Relaxed structures: amorphous SiO2/HfO2 with an oxide layer of 50% Ag and 50% Nd

Each slab has the added oxide between SiO2 below and HfO2 above. Learned potentials melted, quenched and relaxed it. DFT then relaxed only its middle, for up to 12 steps.

A slab (Ag4Hf24Nd4O104Si24), relaxed in r2SCAN:
160
Lattice="10.5 0 0 0 10.5 0 0 0 29" pbc="T T F"
O 0.985 2.749 5.374
O 1.237 5.369 5.5
O 4.037 5.784 5.572
O 2.121 0.061 5.748
O 10.129 0.573 5.749
O 2.299 7.861 5.726
O 9.185 4.072 5.957
Si 2.515 6.272 6.049
Si 1.067 1.28 6.083
O 7.373 2.01 6.136
Si 0.334 4.105 6.071
O 6.572 4.59 6.059
O 6.233 7.219 6.12
O 8.583 8.67 6.053
Si 5.492 5.781 6.386
Si 7.741 3.559 6.587
Si 1.964 9.177 6.623
O 6.373 9.893 6.593
Si 9.562 9.841 6.661
Si 7.108 8.425 6.752
Si 7.122 0.737 7.151
O 0.416 9.106 7.173
O 8.574 0.166 7.678
O 1.441 1.63 7.652
O 0.587 4.054 7.672
O 2.531 6.176 7.666
O 5.068 5.57 7.946
O 2.905 9.26 7.949
O 7.752 3.458 8.243
O 3.155 3.699 8.216
O 7.347 8.009 8.312
O 6.284 1.317 8.407
Si 1.657 3.068 8.388
Si 3.575 5.255 8.501
Si 7.058 2.444 9.312
Si 2.948 9.279 9.537
O 9.346 9.01 9.58
Si 8.013 8.113 9.763
O 1.281 3.032 9.976
O 3.583 5.442 10.106
O 3.638 7.937 10.073
O 1.446 9.4 10.073
O 3.888 10.469 10.079
O 8.128 1.581 10.173
O 6.138 3.336 10.297
O 8.467 6.684 10.375
Si 10.49 9.275 10.688
O 0.089 5.303 10.761
O 7.046 8.776 10.892
Si 3.872 6.707 11.071
Si 0.515 3.798 11.19
O 10.152 0.212 11.358
Si 9.066 1.402 11.464
Si 9.676 6.472 11.456
O 10.422 7.947 11.649
Si 4.215 0.186 11.653
O 5.299 1.382 11.741
O 9.724 2.882 11.67
O 5.388 6.861 11.689
Si 5.565 2.984 11.781
Si 6.128 8.273 12.131
O 4.324 3.779 12.341
O 2.857 6.745 12.316
O 4.958 9.396 12.356
O 2.889 0.472 12.469
O 1.255 3.895 12.61
O 8.22 1.008 12.789
O 6.785 3.185 12.911
O 9.194 6.029 12.92
Nd 2.739 2.436 13.514
O 6.777 8.184 13.606
Si 7.325 1.91 13.815
Ag 5.751 5.239 13.891
Si 2.753 7.011 13.906
Nd 10.017 4.411 14.257
Ag 8.938 8.109 14.289
O 2.907 8.59 14.268
O 6.199 1.057 14.528
O 1.493 6.14 14.496
O 0.916 1.23 14.585
O 3.947 6.306 14.807
O 8.358 2.529 14.925
Nd 5.281 9.53 15.098
Hf 1.77 10.072 15.127
O 3.556 0.711 15.239
Ag 9.293 0.326 15.279
O 3.647 3.556 15.394
O 0.229 8.771 15.451
O 8.325 4.918 15.82
Hf 2.63 5.253 16.02
O 0.981 4.024 16.085
Ag 7.127 6.609 16.157
Hf 4.185 2.05 16.598
Hf 7.847 3.359 16.855
O 5.743 8.025 16.914
O 5.463 0.545 17.08
O 2.028 9.71 17.134
O 5.872 3.221 17.163
O 1.926 6.831 17.246
O 9.398 6.997 17.434
O 9.303 9.939 17.434
O 9.504 2.273 17.547
Hf 0.262 8.466 17.502
O 2.462 1.763 17.649
Hf 0.847 3.042 17.849
O 3.149 4.526 18.001
O 7.825 4.472 18.564
Hf 5.772 8.138 18.849
O 0.474 4.661 18.895
Hf 2.33 0.135 18.953
Hf 9.352 0.612 18.973
Hf 5.835 0.671 19.023
Hf 9.167 5.926 19.012
Hf 2.187 6.019 19.02
O 7.05 9.615 19.102
Nd 5.442 4.345 19.169
O 0.567 9.728 19.215
O 4.229 9.715 19.179
O 0.618 1.727 19.493
O 7.567 1.729 19.463
O 4.383 2.12 19.49
O 4.143 6.785 19.466
O 7.406 6.975 19.531
O 0.51 7.118 19.536
O 2.307 0.535 21.166
O 5.816 0.538 21.164
O 9.317 0.538 21.16
O 2.304 5.787 21.168
O 5.814 5.792 21.164
O 9.311 5.791 21.171
O 2.309 3.059 21.366
O 5.812 3.063 21.356
O 9.31 3.065 21.358
O 2.319 8.312 21.363
O 5.819 8.315 21.355
O 9.322 8.313 21.363
Hf 0.558 1.945 21.649
Hf 7.563 1.947 21.645
Hf 4.068 7.198 21.65
Hf 4.062 1.947 21.651
Hf 0.568 7.195 21.656
Hf 7.568 7.198 21.651
Hf 5.813 4.532 22.745
Hf 5.821 9.78 22.746
Hf 9.321 9.783 22.747
Hf 2.31 4.53 22.751
Hf 9.311 4.531 22.751
Hf 2.32 9.78 22.752
O 0.563 0.569 23.121
O 4.065 0.571 23.12
O 7.572 0.571 23.115
O 0.562 5.82 23.128
O 4.061 5.822 23.117
O 7.559 5.823 23.123
O 0.556 3.378 23.178
O 4.064 3.382 23.176
O 7.56 3.381 23.174
O 0.573 8.628 23.183
O 4.074 8.63 23.178
O 7.568 8.631 23.176

A slab (Ag4Hf24Nd4O104Si24), relaxed in r2SCAN:
160
Lattice="10.5 0 0 0 10.5 0 0 0 29" pbc="T T F"
O 5.09 1.649 5.399
O 2.459 2.173 5.414
O 3.092 10.142 5.381
O 7.808 2.2 5.664
O 2.63 7.328 5.688
Si 3.602 1.123 5.884
O 6.095 4.151 5.925
O 10.441 2.784 5.979
O 9.418 0.23 6.142
Si 6.279 2.517 6.115
O 2.141 4.635 6.072
O 0.182 6.115 6.134
Si 3.26 8.761 6.231
Si 1.507 3.139 6.311
Si 9.194 1.832 6.44
Si 1.749 6.162 6.464
O 4.846 8.746 6.455
O 8.343 5.433 6.571
O 9.32 8.074 6.698
Si 6.777 5.261 6.916
O 6.265 6.781 6.871
O 7.219 9.412 6.994
Si 9.443 6.507 7.07
Si 8.832 9.543 7.095
Si 6.088 8.315 7.361
O 3.617 1.126 7.515
O 6.202 2.205 7.714
O 2.619 8.9 7.709
O 1.699 2.822 7.906
O 8.988 1.961 8.065
O 1.749 6.509 8.072
O 6.53 4.688 8.415
Si 3.077 2.262 8.542
O 4.138 3.494 8.642
O 9.324 9.931 8.593
O 9.465 6.393 8.701
Si 5.746 3.326 8.792
Si 2.61 7.685 8.784
O 5.972 8.357 8.994
O 3.969 6.852 9.097
Si 8.881 0.897 9.253
O 7.376 0.581 9.841
O 2.818 1.495 9.906
Si 5.216 7.309 10.105
O 1.924 8.139 10.145
O 0.789 5.005 10.238
Si 9.789 5.587 10.163
O 6.08 2.903 10.285
O 9.704 1.312 10.549
O 8.769 4.437 10.645
O 6.481 6.456 10.61
Nd 8.058 8.447 10.8
Si 6.49 1.477 10.906
O 5.124 0.625 11.117
Si 3.523 0.961 11.246
O 0.204 9.683 11.23
O 9.438 6.79 11.255
O 4.674 7.994 11.468
Si 1.636 9.003 11.466
Ag 0.414 3.268 11.688
Ag 2.204 5.431 11.701
O 2.768 10.125 11.674
Si 9.9 0.425 11.947
O 7.423 1.871 12.141
O 3.332 2.212 12.255
O 8.592 10.078 12.434
Nd 7.787 5.441 12.468
O 1.465 8.124 12.792
O 7.169 7.948 12.887
O 0.141 1.378 12.971
O 3.285 6.282 13.32
Hf 5.125 7.549 13.437
O 5.497 1.972 13.71
Si 7.1 2.117 13.735
Si 3.896 2.036 13.769
Si 2.244 7.339 13.978
O 7.513 3.633 14.085
O 5.991 5.888 14.082
O 3.38 0.577 14.251
Hf 7.81 9.459 14.336
O 7.78 0.951 14.594
O 3.356 8.344 14.608
O 5.766 9.18 14.598
O 3.462 3.212 14.748
O 9.027 5.822 14.718
O 9.515 8.474 14.652
Ag 1.087 0.534 14.814
O 1.08 6.815 14.996
Si 9.952 7.049 15.27
Hf 6.932 4.955 15.71
Hf 4.229 9.939 15.723
Ag 10.437 3.964 15.855
O 5.253 1.126 16.419
Hf 3.8 2.699 16.649
O 7.729 9.472 16.555
O 2.817 0.797 16.808
O 8.239 3.87 16.825
O 6.972 6.605 16.751
O 1.875 3.524 16.929
O 5.482 4.05 16.882
O 9.794 7.173 16.915
O 4.138 8.571 17.212
Hf 7.966 7.961 17.72
Nd 6.595 0.55 18.142
O 0.893 9.86 18.061
O 9.134 1.597 18.621
O 10.305 4.556 18.631
Hf 2.709 0.179 18.682
O 3.787 3.144 18.667
Hf 8.559 3.631 18.709
Nd 0.775 7.312 18.717
Hf 1.627 3.754 18.856
O 4.721 6.132 18.889
Hf 5.434 4.325 18.971
Hf 4.635 8.098 19.047
O 4.594 10.384 18.951
O 6.63 8.698 19.098
O 9.306 8.767 19.205
Hf 10.102 0.079 19.288
O 6.834 2.501 19.292
O 7.338 5.15 19.422
O 1.634 1.742 19.492
O 2.083 5.554 19.514
O 2.584 8.746 19.533
O 0.595 0.219 21.129
O 5.844 0.214 21.141
O 0.59 3.714 21.13
O 5.84 3.709 21.143
O 0.592 7.216 21.131
O 5.841 7.205 21.142
O 3.124 0.213 21.325
O 8.373 0.212 21.335
O 3.12 3.718 21.327
O 8.367 3.709 21.343
O 3.122 7.216 21.327
O 8.37 7.211 21.338
Hf 2.006 1.965 21.608
Hf 7.256 1.959 21.63
Hf 2.006 5.466 21.611
Hf 7.256 5.46 21.629
Hf 2.007 8.966 21.611
Hf 7.259 8.961 21.625
Hf 4.59 0.212 22.722
Hf 9.848 0.212 22.72
Hf 4.589 3.713 22.723
Hf 9.847 3.71 22.721
Hf 4.589 7.212 22.723
Hf 9.846 7.212 22.721
O 0.643 1.965 23.087
O 3.443 1.964 23.138
O 5.886 1.959 23.102
O 0.642 5.463 23.088
O 3.443 5.466 23.142
O 5.886 5.457 23.102
O 0.641 8.967 23.086
O 3.442 8.964 23.145
O 5.885 8.961 23.092
O 8.7 1.959 23.155
O 8.701 5.463 23.151
O 8.7 8.963 23.151

A slab (Ag4Hf24Nd4O104Si24), relaxed in r2SCAN:
160
Lattice="10.5 0 0 0 10.5 0 0 0 29" pbc="T T F"
O 4.387 8.602 5.191
O 2.157 7.042 5.331
O 7.006 9.18 5.356
O 1.742 9.541 5.409
O 4.971 0.527 5.601
O 9.665 8.575 5.618
Si 2.89 8.423 5.766
Si 5.517 9.542 5.908
O 5.868 2.868 6.045
O 10.315 5.756 6.011
O 10.125 0.453 6.138
O 2.182 4.626 6.07
O 7.888 6.806 6.115
O 8.047 4.34 6.215
Si 8.16 8.385 6.19
Si 0.329 9.527 6.228
Si 1.388 6 6.308
O 3.144 2.26 6.354
Si 4.702 1.822 6.512
O 0.4 2.81 6.529
Si 8.85 5.644 6.679
Si 1.938 3.24 6.833
Si 7.188 3.207 6.937
Si 9.874 1.693 7.11
O 8.286 2.009 7.093
O 3.113 8.473 7.383
O 5.635 9.435 7.521
O 1.496 6.551 7.84
O 8.072 8.752 7.784
O 0.643 9.047 7.766
O 4.987 1.571 8.105
O 8.966 5.626 8.303
Si 1.843 8.073 8.307
O 1.97 3.516 8.418
O 6.578 3.609 8.407
O 10.328 1.296 8.595
Si 6.776 9.222 8.648
O 7.391 0.11 9.184
Si 5.55 2.592 9.255
O 2.602 8.325 9.728
O 5.683 8.548 9.713
Si 8.366 6.121 9.789
O 4.12 3.05 9.925
Si 2.492 3.316 9.933
O 6.864 5.683 10.1
O 8.36 7.819 10.122
Si 0.091 1.305 10.175
Si 4.205 8.07 10.233
O 4.206 6.458 10.328
O 6.433 1.98 10.538
O 1.374 2.266 10.546
Si 7.651 0.855 10.573
O 9.072 1.649 10.749
O 0.499 10.322 10.703
O 2.414 4.614 10.918
O 9.181 5.502 11.059
Si 3.595 5.576 11.548
Si 8.214 8.503 11.606
O 7.651 10.077 11.625
Ag 0.56 6.196 11.732
O 4.139 8.728 11.723
O 9.728 8.583 12.235
Si 0.359 9.76 12.229
Nd 6.976 5.22 12.268
O 4.752 4.867 12.351
O 2.701 6.662 12.487
O 7.299 7.597 12.595
O 1.723 9.093 12.798
Si 3.105 8.239 12.878
O 10.383 0.511 13.118
O 3.832 8.43 14.29
Ag 1.034 1.13 14.673
O 6.523 5.618 14.664
Ag 8.992 0.144 14.827
Nd 6.638 8.042 14.807
O 3.432 5.132 15.447
O 5.95 10.164 15.547
O 8.882 8.403 15.568
Ag 2.882 3.127 15.654
Hf 5.277 5.222 16.11
O 1.206 8.353 16.118
Nd 3.358 9.725 16.171
O 2.098 1.268 16.381
O 8.027 1.442 16.371
O 5.21 7.15 16.428
Si 6.487 0.891 16.45
O 5.314 2.025 16.533
Si 10.155 8.075 16.506
O 10.017 6.492 17.029
Nd 2.114 6.312 17.052
O 6.526 0.377 18.04
O 4.061 5.423 17.979
O 9.843 8.663 18.032
O 6.857 5.72 18.062
O 3.448 8.208 18.112
O 3.465 0.391 18.249
O 10.409 0.624 18.191
O 10.403 3.123 18.175
O 6.888 8.269 18.346
Hf 1.646 1.694 18.431
Hf 8.732 1.827 18.415
O 3.337 2.972 18.38
O 6.894 2.942 18.452
Hf 8.524 7.059 18.526
Hf 5.199 7.072 18.598
Hf 5.034 1.803 18.675
O 1.623 5.42 19.185
Hf 3.433 4.461 19.747
O 8.822 5.54 19.75
Hf 10.395 9.696 19.748
O 8.529 0.348 19.82
Hf 0.005 4.312 19.793
Hf 6.919 4.425 19.767
Hf 3.276 9.536 19.79
Hf 6.813 9.731 19.799
O 1.639 0.367 19.959
O 5.143 0.371 20.136
O 5.213 5.652 20.116
O 8.724 3.049 20.207
O 5.115 3.143 20.244
O 5.079 8.344 20.226
O 8.668 8.267 20.233
O 1.556 8.395 20.213
O 1.618 3.06 20.253
O 3.382 4.231 21.898
O 6.884 4.228 21.897
O 10.382 4.231 21.896
O 3.389 9.477 21.893
O 6.884 9.48 21.895
O 10.39 9.482 21.892
O 3.385 1.703 22.083
O 6.881 1.703 22.088
O 10.383 1.705 22.09
O 3.383 6.952 22.094
O 6.887 6.95 22.085
O 10.379 6.954 22.091
Hf 1.634 2.821 22.376
Hf 5.132 2.822 22.378
Hf 8.631 2.82 22.378
Hf 1.632 8.068 22.376
Hf 5.136 8.068 22.377
Hf 8.633 8.07 22.376
Hf 3.386 0.233 23.475
Hf 6.882 0.235 23.479
Hf 10.385 0.233 23.477
Hf 3.38 5.482 23.483
Hf 6.883 5.484 23.48
Hf 10.378 5.483 23.482
O 1.637 9.437 23.847
O 5.137 9.44 23.849
O 8.637 9.443 23.844
O 1.637 1.379 23.9
O 5.131 1.383 23.906
O 8.631 1.383 23.905
O 1.631 4.187 23.852
O 5.13 4.19 23.853
O 8.631 4.19 23.852
O 1.627 6.629 23.906
O 5.136 6.631 23.904
O 8.629 6.635 23.911

A slab (Ag4Hf24Nd4O104Si24), relaxed in r2SCAN:
160
Lattice="10.5 0 0 0 10.5 0 0 0 29" pbc="T T F"
O 1.002 2.716 5.316
O 2.278 7.878 5.337
O 2.104 0.169 5.378
O 9.487 4.816 5.433
O 1.642 5.239 5.444
O 3.65 2.209 5.581
O 10.461 9.365 5.64
Si 2.14 1.703 5.93
Si 0.465 4.179 5.858
Si 1.547 9.244 5.919
O 4.192 6.049 6.023
Si 2.596 6.413 6.042
O 9.032 7.354 6.024
O 7.857 9.764 5.986
O 6.905 5.936 6.081
O 5.622 3.816 6.18
Si 8.516 5.862 6.294
O 6.033 1.217 6.352
Si 4.952 2.414 6.528
Si 9.152 8.893 6.452
Si 5.515 5.344 6.695
Si 6.982 0.121 7.055
O 0.287 3.91 7.448
O 1.738 9.137 7.523
O 2.01 1.713 7.566
O 2.138 6.531 7.597
O 8.753 5.523 7.858
O 6.092 9.52 7.885
O 8.085 0.843 8.038
O 4.447 2.524 8.079
O 9.304 9.105 8.087
O 5.449 5.414 8.331
O 3.814 0.083 8.446
Si 2.284 7.912 8.42
Si 9.769 4.477 8.548
Si 3.244 1.565 8.609
O 3.886 8.082 8.668
Si 4.805 9.402 8.856
Si 9.163 0.045 8.972
Ag 8.34 7.213 9.21
O 0.035 0.694 9.324
O 8.888 3.441 9.449
O 0.06 5.462 9.557
O 1.585 7.848 9.826
Si 5.361 5.231 9.957
O 2.926 2.03 10.139
O 4.006 4.415 10.275
O 8.299 10.14 10.292
O 5.281 9.292 10.409
O 6.783 4.614 10.485
O 5.2 6.646 10.754
Si 8.126 3.771 10.9
Si 2.999 3.406 11.087
O 1.377 3.856 11.076
Si 0.317 5.09 11.123
O 7.442 7.86 11.115
Ag 0.37 1.583 11.223
O 9.999 8.332 11.169
Si 1.072 7.926 11.348
Si 5.814 8.031 11.318
Si 8.577 9.031 11.411
O 9.332 4.628 11.674
O 7.715 2.515 11.808
O 0.974 6.361 11.857
O 1.918 8.972 12.21
O 3.377 3.299 12.601
O 5.605 1.059 12.853
O 5.585 8.399 12.858
O 8.439 9.547 12.888
Si 6.801 2.11 13.192
Ag 0.308 10.095 13.32
Nd 3.893 10.123 13.416
O 6.298 3.538 13.829
O 7.767 1.302 14.253
Nd 3.539 4.844 14.405
Hf 7.134 9.075 14.361
O 2.064 6.526 14.532
O 2.905 0.994 14.903
O 7.701 7.244 14.872
O 0.31 0.569 15.266
O 2.218 9.132 15.256
O 5.514 9.85 15.325
Ag 5.135 1.833 15.379
Nd 6.992 5.05 15.486
O 4.936 6.306 15.639
Si 1.826 7.557 15.708
O 8.509 9.584 15.685
Si 1.827 0.194 15.788
O 8.687 3.262 15.901
Hf 8.925 1.194 15.968
O 3.905 3.56 16.134
O 0.29 7.747 16.239
Hf 8.854 7.726 16.61
O 2.615 7.228 17.082
O 8.546 5.708 17.177
O 1.898 0.273 17.407
O 7.601 0.848 17.436
O 0.861 4.757 17.376
O 6.769 8.179 17.436
Hf 5.647 10.013 17.407
O 10.222 1.903 17.501
Hf 9.628 3.885 17.557
O 5.941 4.925 17.588
Hf 4.63 6.842 17.578
O 5.207 1.524 17.928
Hf 4.368 3.484 18.026
O 4.273 8.845 18.009
O 9.242 8.647 18.339
O 3.592 5.357 18.597
Nd 1.147 8.534 18.689
Hf 1.135 1.579 18.913
O 2.703 2.893 18.904
O 8.144 3.359 18.91
Hf 6.901 1.703 19.146
Hf 1.691 4.913 19.156
Hf 7.128 5.134 19.254
Hf 7.527 8.263 19.377
O 5.8 6.818 19.533
O 6.384 10.179 19.475
O 0.29 3.375 19.62
O 5.714 3.336 19.69
O 0.725 6.588 19.656
O 8.371 6.552 19.724
O 0.449 10.421 19.723
O 1.679 1.51 21.319
O 6.926 1.506 21.307
O 1.682 5.008 21.326
O 6.929 5.013 21.31
O 1.679 8.503 21.319
O 6.927 8.505 21.314
O 4.399 1.499 21.508
O 9.654 1.509 21.509
O 4.404 5.002 21.516
O 9.655 5.005 21.513
O 4.402 8.499 21.514
O 9.654 8.507 21.507
Hf 0.272 3.257 21.808
Hf 5.515 3.25 21.791
Hf 0.273 6.756 21.804
Hf 5.521 6.752 21.802
Hf 0.27 10.256 21.799
Hf 5.516 10.251 21.797
Hf 2.935 1.498 22.904
Hf 8.182 1.505 22.893
Hf 2.938 4.999 22.909
Hf 8.182 5.005 22.896
Hf 2.935 8.497 22.905
Hf 8.185 8.506 22.896
O 4.086 3.245 23.326
O 1.643 3.25 23.283
O 6.89 3.258 23.259
O 9.33 3.254 23.329
O 4.086 6.747 23.332
O 1.643 6.758 23.281
O 6.892 6.757 23.275
O 9.332 6.758 23.323
O 4.086 10.248 23.329
O 1.643 10.255 23.27
O 6.891 10.261 23.265
O 9.332 10.256 23.322

A slab (Ag4Hf24Nd4O104Si24), relaxed in r2SCAN:
160
Lattice="10.5 0 0 0 10.5 0 0 0 29" pbc="T T F"
O 3.56 4.599 5.351
O 1.228 3.155 5.554
O 6.222 5.467 5.606
O 5.62 2.829 5.678
O 1.014 5.761 5.704
O 0.452 0.403 5.949
Si 5.069 4.354 5.998
Si 2.032 4.522 6.003
O 8.871 6.285 6.019
O 6.392 0.08 6.062
O 6.923 8.059 6.127
O 0.21 8.219 6.209
Si 7.275 6.494 6.361
Si 0.953 1.858 6.515
Si 10.4 6.647 6.506
Si 6.131 1.59 6.63
Si 7.186 9.444 6.941
Si 10.399 9.663 6.882
O 2.431 1.623 7.125
O 8.786 9.761 7.052
O 7.603 1.926 7.189
O 10.278 2.245 7.569
O 4.848 4.446 7.605
O 2.263 4.556 7.615
O 5.017 1.381 7.783
O 8.531 4.134 7.945
O 7.056 6.276 7.952
Si 8.781 2.547 8.077
O 0.083 6.417 8.116
Si 3.51 1.493 8.317
O 0.661 9.747 8.327
O 6.623 9.384 8.477
Si 3.548 4.322 8.574
Si 7.683 5.137 8.883
O 3.064 0.186 9.126
O 3.448 2.837 9.221
O 8.675 2.081 9.597
Si 10.324 5.906 9.599
Si 1.469 10.402 9.58
O 6.585 4.432 9.818
O 3.601 5.349 9.824
O 8.74 5.82 9.891
Si 7.256 9.313 10.035
O 0.523 4.524 10.067
O 0.935 1.302 10.241
O 8.888 8.966 10.188
O 0.436 7.124 10.399
O 7.031 0.351 10.687
O 1.072 9.402 10.787
Si 8.047 1.576 10.988
Si 10.249 8.441 10.99
O 6.385 8.462 11.052
Ag 4.142 8.195 11.282
Si 6.537 4.248 11.439
Si 3.595 5.123 11.466
O 7.286 2.813 11.703
Si 0.815 4.288 11.664
Si 0.338 1.355 11.78
Ag 4.24 2.03 11.772
O 2.408 4.065 11.833
O 4.923 4.147 11.761
O 9.261 0.911 11.85
O 0.19 2.908 12.203
O 7.115 5.413 12.325
O 3.397 6.419 12.339
O 0.164 5.495 12.448
O 3.846 0.051 12.499
O 9.977 8.083 12.535
O 1.212 0.519 12.821
Nd 6.092 9.821 13.121
Si 10.33 6.74 13.45
Si 2.655 0.356 13.59
O 5.292 7.689 13.849
O 6.822 1.254 13.988
Hf 7.004 6.554 13.976
O 2.833 1.855 14.26
O 9.048 6.331 14.321
O 7.659 8.546 14.355
O 1.053 6.928 14.462
O 2.752 9.684 14.685
Nd 3.237 7.5 14.877
Ag 5.044 1.984 15.07
Nd 8.504 2.384 15.067
O 10.354 3.889 15.078
O 10.47 1.296 15.389
O 6.588 5.36 15.376
Hf 1.399 2.741 15.458
Si 7.707 8.926 15.918
O 8.5 10.339 16.128
O 2.159 4.375 16.444
Nd 10.431 5.739 16.481
O 6.233 9.333 16.516
O 8.315 7.69 16.848
Ag 3.44 0.246 16.854
O 2.014 6.948 17.113
O 1.547 1.797 17.23
O 4.895 6.833 17.18
O 5.424 1.504 17.275
O 4.983 4.22 17.274
O 8.484 4.732 17.26
Hf 10.262 0.545 17.361
O 8.485 1.994 17.355
Hf 6.62 5.444 17.455
O 0.895 9.492 17.58
Hf 3.384 5.446 17.692
Hf 7.038 0.377 17.814
O 3.461 9.239 18.549
O 0.106 4.2 18.6
O 8.93 10.018 18.553
Hf 1.732 8.146 18.734
Hf 5.062 2.794 18.835
Hf 8.729 3.335 18.838
Hf 5.054 8.149 18.796
Hf 1.633 2.879 18.938
Hf 8.497 8.158 18.901
O 6.799 4.087 18.999
O 3.233 4.128 19.128
O 6.86 6.791 19.141
O 10.311 7.217 19.148
O 6.621 9.354 19.095
O 3.366 1.641 19.346
O 10.363 1.666 19.256
O 3.378 6.792 19.345
O 6.797 1.605 19.399
O 1.579 2.779 20.969
O 5.082 2.783 20.966
O 8.573 2.785 20.97
O 1.595 8.028 20.962
O 5.089 8.032 20.962
O 8.581 8.033 20.968
O 1.584 0.253 21.158
O 5.088 0.256 21.157
O 8.586 0.255 21.16
O 1.588 5.501 21.161
O 5.088 5.503 21.164
O 8.587 5.507 21.172
Hf 3.336 1.37 21.446
Hf 6.836 1.375 21.449
Hf 3.339 6.619 21.448
Hf 10.335 1.369 21.451
Hf 6.836 6.622 21.454
Hf 10.34 6.616 21.451
Hf 1.59 9.281 22.547
Hf 5.089 9.284 22.546
Hf 1.585 4.033 22.554
Hf 5.084 4.033 22.554
Hf 8.583 4.034 22.558
Hf 8.587 9.286 22.552
O 3.334 2.739 22.921
O 6.829 2.741 22.927
O 10.329 2.737 22.924
O 3.343 7.99 22.919
O 6.833 7.992 22.926
O 10.345 7.987 22.918
O 3.333 5.182 22.979
O 6.834 5.184 22.983
O 10.339 5.179 22.984
O 3.337 10.432 22.971
O 6.839 10.435 22.974
O 10.337 10.428 22.977

A slab (Ag4Hf24Nd4O104Si24), relaxed in r2SCAN:
160
Lattice="10.5 0 0 0 10.5 0 0 0 29" pbc="T T F"
O 8.038 7.598 5.293
O 9.515 9.741 5.316
O 1.297 8.131 5.379
O 1.598 0.231 5.543
O 1.614 5.299 5.496
O 8.597 4.931 5.679
O 2.584 2.646 5.793
O 6.602 9.758 5.772
Si 8.099 9.102 5.923
Si 0.568 9.525 5.876
Si 1.216 6.733 6.22
O 4.185 0.449 6.254
O 0.085 3.268 6.291
Si 1.607 3.85 6.301
Si 8.619 6.443 6.257
Si 2.69 1.112 6.376
O 10.165 6.702 6.659
Si 9.147 3.828 6.755
O 7.977 2.748 6.92
Si 5.559 10.349 6.912
O 8.351 9.051 7.535
O 0.426 9.484 7.503
O 7.773 6.522 7.63
O 2.138 6.81 7.555
O 6.371 1.012 7.659
O 2.039 4.202 7.819
O 2.243 1.185 7.945
O 9.152 0.88 8.12
Si 7.746 1.691 8.116
O 5.19 9.317 8.144
O 9.245 4.48 8.263
Si 9.56 9.828 8.29
Si 2.451 5.575 8.567
Si 8.066 5.465 8.81
O 4.051 5.562 8.813
O 6.657 4.666 8.89
Si 3.059 0.823 9.363
O 4.46 1.676 9.354
Si 5.474 5.828 9.496
O 5.726 7.423 9.508
O 7.274 2.075 9.634
Si 5.07 9.032 9.802
O 9.476 9.147 9.763
O 3.458 9.784 9.783
O 1.545 5.441 9.894
O 8.777 6.378 9.97
Si 5.86 1.379 10.164
Ag 0.203 3.4 10.291
O 6.079 10.285 10.311
O 2.081 1.436 10.522
Si 9.451 7.749 10.614
O 0.551 7.56 10.909
O 5.333 5.356 11.031
Si 1.311 6.186 11.337
O 4.769 8.497 11.482
O 5.575 2.123 11.592
O 2.856 6.406 11.829
O 8.639 7.931 11.981
Ag 2.443 9.051 12.093
Si 1.743 1.458 12.151
Si 4.225 5.582 12.166
O 0.815 2.747 12.404
O 0.4 5.43 12.366
O 3.811 4.072 12.548
O 1.029 0.121 12.633
Si 4.513 2.614 12.671
O 3.23 1.651 12.939
Si 5.072 8.163 13.023
Ag 9.522 0.539 13.222
O 4.958 6.473 13.314
Si 8.106 7.831 13.495
O 6.599 8.55 13.489
O 7.545 1.116 13.92
O 5.343 2.762 14.071
O 7.886 6.339 14.11
O 3.948 8.62 14.064
Nd 0.317 4.173 14.219
O 8.982 8.686 14.52
Si 6.836 2.338 14.667
O 7.84 3.586 14.88
O 2.406 4.907 15.048
O 1.034 2.274 15.553
Nd 7.474 9.968 15.612
Nd 3.935 6.895 15.654
Nd 3.232 3.037 15.757
Hf 7.739 5.379 15.801
O 6.287 1.669 16.065
O 5.622 5.206 16.124
O 9.797 5.437 16.141
O 5.633 8.703 16.313
O 9.334 0.262 17.014
Hf 0.278 1.538 17.278
Ag 0.531 8.577 17.297
O 1.935 6.72 17.52
O 1.687 0.163 17.646
O 1.982 3.694 17.628
O 7.416 6.484 17.587
O 9.959 3.36 17.78
O 7.201 3.58 17.842
Hf 0.525 5.143 17.761
O 7.011 10.404 17.948
Hf 6.009 1.766 18.038
O 4.554 3.207 18.043
O 4.652 6.965 17.958
Hf 5.715 5.157 18.218
Hf 5.532 8.95 18.253
O 4.518 0.381 18.353
O 9.4 8.598 18.965
O 9.578 5.376 19.198
Hf 8.553 10.384 19.243
Hf 8.595 3.411 19.297
Hf 3.005 6.966 19.3
Hf 8.319 6.955 19.339
Hf 2.729 10.34 19.307
O 9.639 1.531 19.363
Hf 2.962 3.59 19.363
O 4.037 8.729 19.548
O 4.201 5.207 19.598
O 1.668 5.186 19.744
O 2.093 1.755 19.801
O 7.064 1.783 19.771
O 7.014 5.23 19.836
O 1.643 8.64 19.804
O 6.924 8.552 19.756
O 2.923 3.442 21.443
O 8.175 3.442 21.447
O 2.926 6.942 21.439
O 8.177 6.941 21.445
O 2.925 10.442 21.441
O 8.176 10.442 21.445
O 0.396 3.443 21.637
O 5.645 3.44 21.637
O 0.397 6.942 21.637
O 5.65 6.941 21.636
O 0.397 10.442 21.633
O 5.648 10.442 21.637
Hf 1.511 1.693 21.924
Hf 6.763 1.692 21.929
Hf 1.511 5.193 21.924
Hf 6.762 5.19 21.927
Hf 1.513 8.692 21.922
Hf 6.764 8.691 21.927
Hf 4.175 3.439 23.027
Hf 9.426 3.441 23.031
Hf 4.176 6.94 23.024
Hf 9.427 6.942 23.029
Hf 4.176 10.44 23.027
Hf 9.428 10.44 23.028
O 2.88 1.694 23.399
O 8.132 1.694 23.404
O 2.879 5.196 23.398
O 5.32 5.189 23.449
O 8.13 5.193 23.403
O 0.074 8.692 23.45
O 2.881 8.695 23.397
O 5.322 8.69 23.45
O 8.131 8.694 23.402
O 0.074 1.69 23.451
O 5.322 1.691 23.454
O 0.073 5.192 23.452
